Relaxed structures: Ta3Pd

In Ta3Pd at 8 GPa, every Pd atom was replaced by Ag or Au. Each began in the structure of Ta3Pd, and the atoms and the lattice relaxed at 8 GPa within its symmetry.

Ta3Pd (Cmmm), at 8 GPa, relaxed in TPSS (VASP):
{"group": "Cmmm", "cell": {"a": 3.406, "b": 4.39, "c": 8.811}, "sites": [["Pd", "2d", 0, 0, 0.5], ["Ta", "2a", 0, 0, 0], ["Ta", "4l", 0, 0.5, 0.2593]]}

Ta3Pd (Cmmm), at 8 GPa, relaxed in HSE12s (our DFT code):
{"group": "Cmmm", "cell": {"a": 3.44, "b": 4.39, "c": 8.739}, "sites": [["Pd", "2d", 0, 0, 0.5], ["Ta", "2a", 0, 0, 0], ["Ta", "4l", 0, 0.5, 0.2598]]}

Ta3Pd (Cmmm), at 8 GPa, relaxed in LDA (SIESTA):
{"group": "Cmmm", "cell": {"a": 3.351, "b": 4.32, "c": 8.725}, "sites": [["Pd", "2d", 0, 0, 0.5], ["Ta", "2a", 0, 0, 0], ["Ta", "4l", 0, 0.5, 0.2598]]}

Ta3Ag (Cmmm), at 8 GPa, relaxed in r2SCAN (our DFT code):
{"group": "Cmmm", "cell": {"a": 3.371, "b": 4.386, "c": 9.217}, "sites": [["Ag", "2d", 0, 0, 0.5], ["Ta", "2a", 0, 0, 0], ["Ta", "4l", 0, 0.5, 0.2485]]}

Ta3Ag (Cmmm), at 8 GPa, relaxed in PBEsol (our DFT code):
{"group": "Cmmm", "cell": {"a": 3.353, "b": 4.355, "c": 9.137}, "sites": [["Ag", "2d", 0, 0, 0.5], ["Ta", "2a", 0, 0, 0], ["Ta", "4l", 0, 0.5, 0.2494]]}

Ta3Ag (Cmmm), at 8 GPa, relaxed in TPSS (VASP):
{"group": "Cmmm", "cell": {"a": 3.372, "b": 4.393, "c": 9.175}, "sites": [["Ag", "2d", 0, 0, 0.5], ["Ta", "2a", 0, 0, 0], ["Ta", "4l", 0, 0.5, 0.2489]]}

Ta3Ag (Cmmm), at 8 GPa, relaxed in HSE12s (our DFT code):
{"group": "Cmmm", "cell": {"a": 3.345, "b": 4.412, "c": 9.294}, "sites": [["Ag", "2d", 0, 0, 0.5], ["Ta", "2a", 0, 0, 0], ["Ta", "4l", 0, 0.5, 0.2464]]}

Ta3Ag (Cmmm), at 8 GPa, relaxed in HSE06 (our DFT code):
{"group": "Cmmm", "cell": {"a": 3.349, "b": 4.406, "c": 9.277}, "sites": [["Ag", "2d", 0, 0, 0.5], ["Ta", "2a", 0, 0, 0], ["Ta", "4l", 0, 0.5, 0.2469]]}

Ta3Ag (Cmmm), at 8 GPa, relaxed in LDA (SIESTA):
{"group": "Cmmm", "cell": {"a": 3.313, "b": 4.322, "c": 9.095}, "sites": [["Ag", "2d", 0, 0, 0.5], ["Ta", "2a", 0, 0, 0], ["Ta", "4l", 0, 0.5, 0.2493]]}

Ta3Au (Cmmm), at 8 GPa, relaxed in r2SCAN (our DFT code):
{"group": "Cmmm", "cell": {"a": 3.45, "b": 4.374, "c": 9.042}, "sites": [["Au", "2d", 0, 0, 0.5], ["Ta", "2a", 0, 0, 0], ["Ta", "4l", 0, 0.5, 0.2513]]}

Ta3Au (Cmmm), at 8 GPa, relaxed in PBEsol (our DFT code):
{"group": "Cmmm", "cell": {"a": 3.433, "b": 4.343, "c": 8.984}, "sites": [["Au", "2d", 0, 0, 0.5], ["Ta", "2a", 0, 0, 0], ["Ta", "4l", 0, 0.5, 0.2516]]}

Ta3Au (Cmmm), at 8 GPa, relaxed in TPSS (VASP):
{"group": "Cmmm", "cell": {"a": 3.444, "b": 4.386, "c": 9.03}, "sites": [["Au", "2d", 0, 0, 0.5], ["Ta", "2a", 0, 0, 0], ["Ta", "4l", 0, 0.5, 0.251]]}

Ta3Au (Cmmm), at 8 GPa, relaxed in HSE12s (our DFT code):
{"group": "Cmmm", "cell": {"a": 3.429, "b": 4.375, "c": 9.102}, "sites": [["Au", "2d", 0, 0, 0.5], ["Ta", "2a", 0, 0, 0], ["Ta", "4l", 0, 0.5, 0.2506]]}

Ta3Au (Cmmm), at 8 GPa, relaxed in HSE06 (our DFT code):
{"group": "Cmmm", "cell": {"a": 3.429, "b": 4.372, "c": 9.103}, "sites": [["Au", "2d", 0, 0, 0.5], ["Ta", "2a", 0, 0, 0], ["Ta", "4l", 0, 0.5, 0.2506]]}

Ta3Au (Cmmm), at 8 GPa, relaxed in LDA (SIESTA):
{"group": "Cmmm", "cell": {"a": 3.394, "b": 4.318, "c": 8.947}, "sites": [["Au", "2d", 0, 0, 0.5], ["Ta", "2a", 0, 0, 0], ["Ta", "4l", 0, 0.5, 0.2509]]}
